Relaxed structures from a DFT study of Si substituting for Sc at the coincidence interface of Al3Sc(111) with Ru(0001)

They can include metastable forms and reference structures, such as a clean host or a free molecule. Learned potentials proposed many of the starting structures, and made any amorphous part.

A slab (Al54Ru52Sc17Si), relaxed in r2SCAN with the first 25 atoms held:
124
Lattice="8.6688 5.0049 0 -8.6688 5.0049 0 0 0 33.41" pbc="T T F"
Ru -1.451 5.388 12.631
Ru 0.715 7.212 12.631
Ru -1.948 8.176 12.631
Ru -0.724 2.643 12.686
Ru -3.372 3.462 12.69
Ru 3.98 3.913 12.686
Ru -5.941 4.21 12.686
Ru 1.166 4.573 12.726
Ru 6.014 5.797 12.69
Ru -3.962 6.317 12.726
Ru 3.343 6.512 12.69
Ru 0.112 9.886 12.726
Ru 1.995 1.92 12.762
Al 3.46 2.649 14.802
Al -2.259 2.723 14.794
Al 0.631 2.825 14.802
Al 4.817 5.203 14.794
Al -6.775 5.292 14.802
Al 3.427 7.845 14.794
Al -0.731 5.261 14.937
Al -2.418 7.616 14.937
Al 0.465 7.899 14.937
Sc -3.725 5.145 14.993
Sc 7.647 5.262 14.993
Sc 2.063 5.365 14.993
Ru -1.111 1.146 6.503
Ru 3.547 2.308 6.502
Ru 0.882 3.063 6.501
Ru -1.789 3.835 6.504
Ru 5.547 4.231 6.504
Ru -4.45 4.615 6.504
Ru 2.883 4.992 6.504
Ru -7.11 5.382 6.501
Ru 0.206 5.763 6.5
Ru -2.446 6.547 6.5
Ru 4.885 6.921 6.505
Ru 2.226 7.691 6.505
Ru -0.44 8.453 6.5
Ru 1.996 1.917 8.514
Ru -0.673 2.674 8.518
Ru -3.346 3.463 8.523
Ru 3.986 3.85 8.519
Ru -5.994 4.233 8.518
Ru 1.317 4.597 8.515
Ru -1.354 5.377 8.508
Ru 6.005 5.769 8.523
Ru -4.012 6.169 8.516
Ru 3.327 6.527 8.523
Ru 0.674 7.295 8.507
Ru -2.001 8.094 8.507
Ru 0.014 9.999 8.515
Ru -1.085 1.122 10.612
Ru 3.532 2.323 10.617
Ru 0.874 3.05 10.616
Ru -1.797 3.832 10.609
Ru 5.547 4.247 10.61
Ru -4.445 4.657 10.614
Ru 2.841 4.984 10.613
Ru -7.094 5.39 10.617
Ru 0.193 5.745 10.581
Ru -2.46 6.573 10.581
Ru 4.884 6.925 10.595
Ru 2.233 7.689 10.609
Ru -0.419 8.456 10.58
Al 0.549 1.096 17.288
Al -3.779 3.567 17.304
Sc -0.88 3.572 17.295
Al 1.998 3.586 17.288
Sc 4.861 3.588 17.294
Al -5.237 6.094 17.286
Al -2.319 6.082 17.316
Al 0.55 6.116 17.319
Al 3.452 6.112 17.308
Al 6.308 6.099 17.309
Al -0.916 8.585 17.319
Sc 2.002 8.618 17.293
Al -0.898 1.928 19.674
Sc 1.991 1.925 19.673
Al -5.238 4.425 19.665
Al -2.327 4.418 19.674
Al 0.55 4.428 19.671
Al 3.436 4.426 19.672
Al 6.315 4.423 19.677
Al -3.789 6.931 19.662
Sc -0.897 6.93 19.667
Al 1.991 6.943 19.676
Sc 4.882 6.93 19.659
Al 0.543 9.435 19.669
Al -2.339 2.761 22.035
Al 3.437 2.754 22.042
Al -6.67 5.265 22.045
Sc -3.783 5.26 22.013
Al -0.898 5.259 22.039
Sc 1.98 5.261 22.049
Al 4.868 5.267 22.032
Al -2.347 7.767 22.021
Al 0.538 7.775 22.029
Al 3.432 7.769 22.02
Al 0.55 2.76 22.064
Sc 7.766 5.277 22.052
Al -3.81 3.626 24.406
Sc -0.939 3.615 24.38
Sc 4.907 3.622 24.351
Al -2.382 6.099 24.408
Al 0.541 6.077 24.441
Al 3.401 6.072 24.416
Al 6.335 6.11 24.439
Al -0.896 8.643 24.418
Sc 1.98 8.558 24.356
Al 0.572 1.099 24.511
Al 1.997 3.564 24.507
Al -5.239 6.101 24.464
Al -5.26 4.504 26.729
Al -3.852 6.915 26.733
Sc -0.947 6.984 26.723
Sc 4.809 6.952 26.719
Si 1.44 2.225 26.797
Al 3.358 4.413 26.777
Al 0.518 9.505 26.782
Al -1.071 1.98 26.916
Al -2.454 4.494 26.907
Al 0.419 4.543 26.916
Al 6.317 4.491 26.882
Al 1.935 6.909 26.89

A slab (Al54Ru52Sc17Si), relaxed in r2SCAN with the first 25 atoms held:
124
Lattice="8.6688 5.0049 0 -8.6688 5.0049 0 0 0 33.41" pbc="T T F"
Ru -1.451 5.388 12.631
Ru 0.715 7.212 12.631
Ru -1.948 8.176 12.631
Ru -0.724 2.643 12.686
Ru -3.372 3.462 12.69
Ru 3.98 3.913 12.686
Ru -5.941 4.21 12.686
Ru 1.166 4.573 12.726
Ru 6.014 5.797 12.69
Ru -3.962 6.317 12.726
Ru 3.343 6.512 12.69
Ru 0.112 9.886 12.726
Ru 1.995 1.92 12.762
Al 3.46 2.649 14.802
Al -2.259 2.723 14.794
Al 0.631 2.825 14.802
Al 4.817 5.203 14.794
Al -6.775 5.292 14.802
Al 3.427 7.845 14.794
Al -0.731 5.261 14.937
Al -2.418 7.616 14.937
Al 0.465 7.899 14.937
Sc -3.725 5.145 14.993
Sc 7.647 5.262 14.993
Sc 2.063 5.365 14.993
Ru -1.111 1.146 6.503
Ru 3.547 2.308 6.502
Ru 0.882 3.063 6.501
Ru -1.789 3.835 6.504
Ru 5.547 4.231 6.504
Ru -4.45 4.615 6.504
Ru 2.883 4.991 6.504
Ru -7.11 5.382 6.501
Ru 0.207 5.763 6.5
Ru -2.447 6.547 6.5
Ru 4.885 6.921 6.505
Ru 2.225 7.691 6.505
Ru -0.441 8.453 6.5
Ru 1.996 1.917 8.514
Ru -0.673 2.674 8.518
Ru -3.346 3.463 8.523
Ru 3.986 3.85 8.519
Ru -5.994 4.233 8.517
Ru 1.317 4.597 8.515
Ru -1.354 5.377 8.508
Ru 6.005 5.769 8.523
Ru -4.012 6.169 8.516
Ru 3.327 6.527 8.523
Ru 0.674 7.295 8.507
Ru -2.001 8.094 8.507
Ru 0.014 9.999 8.514
Ru -1.085 1.122 10.612
Ru 3.532 2.323 10.617
Ru 0.874 3.05 10.616
Ru -1.798 3.832 10.609
Ru 5.548 4.247 10.609
Ru -4.445 4.656 10.614
Ru 2.841 4.984 10.613
Ru -7.094 5.389 10.617
Ru 0.193 5.745 10.581
Ru -2.46 6.573 10.581
Ru 4.883 6.925 10.595
Ru 2.233 7.689 10.608
Ru -0.419 8.456 10.58
Al 0.551 1.097 17.282
Al -3.777 3.571 17.313
Sc -0.881 3.573 17.295
Al 1.999 3.585 17.281
Sc 4.861 3.588 17.294
Al -5.234 6.093 17.285
Al -2.321 6.082 17.319
Al 0.549 6.119 17.317
Al 3.454 6.114 17.31
Al 6.309 6.1 17.314
Al -0.916 8.585 17.319
Sc 2.003 8.62 17.293
Al -0.895 1.93 19.674
Sc 1.993 1.926 19.65
Al -5.231 4.429 19.672
Al -2.332 4.424 19.685
Al 0.546 4.425 19.663
Al 3.442 4.426 19.665
Al 6.318 4.423 19.682
Al -3.785 6.93 19.665
Sc -0.896 6.932 19.669
Al 1.995 6.947 19.675
Sc 4.883 6.931 19.681
Al 0.547 9.438 19.663
Al 0.543 2.766 22.03
Al 3.441 2.767 22.018
Al -6.666 5.27 22.028
Al -0.897 5.261 22.037
Sc 1.987 5.263 22.015
Al 4.874 5.266 22.049
Al -2.335 7.776 22.028
Al 0.551 7.77 22.023
Al 3.436 7.763 22.046
Al -2.345 2.762 22.069
Sc -3.778 5.264 22.05
Sc 7.774 5.277 22.05
Al 0.531 1.108 24.439
Sc -0.861 3.619 24.381
Al 2.011 3.63 24.406
Sc 4.889 3.556 24.355
Al -5.203 6.077 24.419
Al -2.341 6.08 24.443
Al 0.581 6.104 24.41
Al -0.905 8.648 24.42
Sc 1.96 8.632 24.351
Al -3.797 3.568 24.514
Al 3.441 6.107 24.47
Al 6.299 6.104 24.506
Sc 2.052 1.955 26.721
Al 3.454 4.504 26.73
Al 2.047 6.919 26.727
Sc -0.862 6.987 26.727
Si -3.252 2.211 26.804
Al -5.171 4.426 26.784
Al 6.344 4.515 26.783
Al -0.736 1.986 26.916
Al -2.232 4.54 26.911
Al 0.646 4.497 26.914
Al -3.744 6.913 26.893
Al 0.541 9.504 26.875

A slab (Al54Ru52Sc17Si), relaxed in r2SCAN with the first 25 atoms held:
124
Lattice="8.6688 5.0049 0 -8.6688 5.0049 0 0 0 33.41" pbc="T T F"
Ru -1.451 5.388 12.631
Ru 0.715 7.212 12.631
Ru -1.948 8.176 12.631
Ru -0.724 2.643 12.686
Ru -3.372 3.462 12.69
Ru 3.98 3.913 12.686
Ru -5.941 4.21 12.686
Ru 1.166 4.573 12.726
Ru 6.014 5.797 12.69
Ru -3.962 6.317 12.726
Ru 3.343 6.512 12.69
Ru 0.112 9.886 12.726
Ru 1.995 1.92 12.762
Al 3.46 2.649 14.802
Al -2.259 2.723 14.794
Al 0.631 2.825 14.802
Al 4.817 5.203 14.794
Al -6.775 5.292 14.802
Al 3.427 7.845 14.794
Al -0.731 5.261 14.937
Al -2.418 7.616 14.937
Al 0.465 7.899 14.937
Sc -3.725 5.145 14.993
Sc 7.647 5.262 14.993
Sc 2.063 5.365 14.993
Ru -1.111 1.146 6.503
Ru 3.547 2.308 6.502
Ru 0.882 3.063 6.501
Ru -1.789 3.835 6.504
Ru 5.547 4.231 6.504
Ru -4.45 4.615 6.504
Ru 2.883 4.991 6.504
Ru -7.11 5.382 6.501
Ru 0.206 5.763 6.5
Ru -2.447 6.547 6.5
Ru 4.885 6.921 6.505
Ru 2.225 7.691 6.505
Ru -0.44 8.453 6.5
Ru 1.996 1.917 8.514
Ru -0.673 2.674 8.518
Ru -3.346 3.463 8.523
Ru 3.986 3.85 8.519
Ru -5.994 4.233 8.518
Ru 1.317 4.597 8.515
Ru -1.354 5.377 8.508
Ru 6.005 5.769 8.523
Ru -4.012 6.169 8.516
Ru 3.327 6.527 8.523
Ru 0.674 7.295 8.507
Ru -2.001 8.094 8.507
Ru 0.014 9.999 8.515
Ru -1.085 1.122 10.613
Ru 3.532 2.323 10.617
Ru 0.874 3.05 10.616
Ru -1.797 3.832 10.609
Ru 5.547 4.246 10.61
Ru -4.445 4.656 10.614
Ru 2.841 4.984 10.613
Ru -7.094 5.39 10.617
Ru 0.193 5.745 10.581
Ru -2.46 6.573 10.581
Ru 4.884 6.925 10.595
Ru 2.233 7.689 10.609
Ru -0.419 8.456 10.58
Al 0.551 1.099 17.285
Al -3.778 3.571 17.307
Sc -0.881 3.575 17.293
Al 2 3.588 17.288
Sc 4.86 3.589 17.296
Al -5.236 6.095 17.288
Al -2.321 6.084 17.318
Al 0.552 6.118 17.32
Al 3.453 6.113 17.308
Al 6.306 6.101 17.307
Al -0.917 8.583 17.317
Sc 2.004 8.619 17.294
Al -0.895 1.932 19.664
Sc 1.993 1.927 19.674
Al -5.234 4.43 19.672
Al -2.332 4.426 19.675
Al 0.553 4.431 19.668
Al 3.438 4.429 19.675
Al 6.311 4.421 19.676
Al -3.787 6.931 19.672
Sc -0.897 6.932 19.667
Al 1.995 6.945 19.677
Sc 4.883 6.933 19.66
Al 0.548 9.435 19.663
Al -2.34 2.764 22.022
Al 0.545 2.758 22.043
Al -6.685 5.268 22.046
Sc -3.786 5.277 22.05
Al -0.887 5.271 22.032
Al 4.88 5.263 22.037
Sc 7.763 5.266 22.015
Al -2.348 7.772 22.034
Al 0.55 7.773 22.022
Al 3.443 7.778 22.028
Al 3.432 2.762 22.066
Sc 2.002 5.265 22.051
Al -3.795 3.644 24.419
Sc -0.931 3.627 24.351
Sc 4.914 3.621 24.38
Al -2.36 6.114 24.44
Al 0.576 6.078 24.421
Al 3.437 6.083 24.442
Al 6.357 6.105 24.409
Al -0.881 8.636 24.408
Sc 1.999 8.563 24.355
Al 0.549 1.101 24.47
Al 1.98 3.569 24.513
Al -5.262 6.107 24.505
Al -0.844 1.914 26.726
Sc -0.84 6.961 26.722
Sc 4.915 6.988 26.726
Al 0.563 9.508 26.731
Si 2.526 2.216 26.8
Al 0.605 4.426 26.786
Al -5.216 4.518 26.782
Al -2.35 4.5 26.875
Al 3.546 4.544 26.911
Al 6.422 4.499 26.915
Al 2.033 6.916 26.893
Al -3.627 6.994 26.915
